Relaxed surfaces of MgCaPd4Na4 (Cmmm)

Miller indices refer to the conventional cell with roughly a = 4.6 Å, b = 20.2 Å, c = 4.6 Å. A slab's termination, or an adsorbate's site, needn't be the most stable one. Unless it was free, the lattice is the bulk crystal's, which may come from another functional.

A (010) slab (1 Ca, 1 Mg, 4 Na and 4 Pd atoms), relaxed in RPBE:
10
Lattice="4.5683 0 0 0 4.569 0 0 0 22.4007" pbc="T T F"
Na 2.284 0 7.467
Na 0 2.284 7.51
Pd 0 0 9.436
Pd 2.284 2.284 9.438
Ca 2.284 0 11.2
Mg 0 2.284 11.2
Pd 0 0 12.964
Pd 2.284 2.284 12.963
Na 2.284 0 14.934
Na 0 2.284 14.891

A (010) slab with H added as an adsorbate (2 Ca, 1 H, 2 Mg, 8 Na and 8 Pd atoms), relaxed in RPBE with the first 12 atoms held:
21
Lattice="4.5683 4.569 0 -4.5683 4.569 0 0 0 22.4007" pbc="T T F"
Na -2.284 4.569 6.217
Na 2.284 4.569 6.217
Na 0 2.284 6.26
Na 0 6.853 6.26
Pd 0 0 8.186
Pd -2.284 2.284 8.188
Pd 2.284 2.284 8.188
Pd 0 4.569 8.186
Mg 0 2.284 9.95
Ca -2.284 4.569 9.95
Ca 2.284 4.569 9.95
Mg 0 6.853 9.95
Pd 0 0 11.683
Pd -2.284 2.284 11.714
Pd 0 4.569 11.683
Pd 2.284 2.284 11.824
Na -0.019 2.284 13.648
H 2.284 2.284 13.617
Na 0.019 6.853 13.648
Na -2.284 4.551 13.691
Na 2.284 4.587 13.691

A (010) slab with CO added as an adsorbate (1 C, 2 Ca, 2 Mg, 8 Na, 1 O and 8 Pd atoms), relaxed in RPBE with the first 12 atoms held:
22
Lattice="4.5683 4.569 0 -4.5683 4.569 0 0 0 22.4007" pbc="T T F"
Na -2.284 4.569 6.217
Na 2.284 4.569 6.217
Na 0 2.284 6.26
Na 0 6.853 6.26
Pd 0 0 8.186
Pd -2.284 2.284 8.188
Pd 2.284 2.284 8.188
Pd 0 4.569 8.186
Mg 0 2.284 9.95
Ca -2.284 4.569 9.95
Ca 2.284 4.569 9.95
Mg 0 6.853 9.95
Pd 0 0.008 11.71
Pd -2.276 2.284 11.71
Pd 2.277 2.284 11.709
Pd 0 4.561 11.709
Na 0 6.854 13.625
Na 0 2.284 13.663
Na -2.284 4.569 13.69
Na 2.283 4.569 13.69
C 0.042 2.317 16.305
O 0.057 2.33 17.457
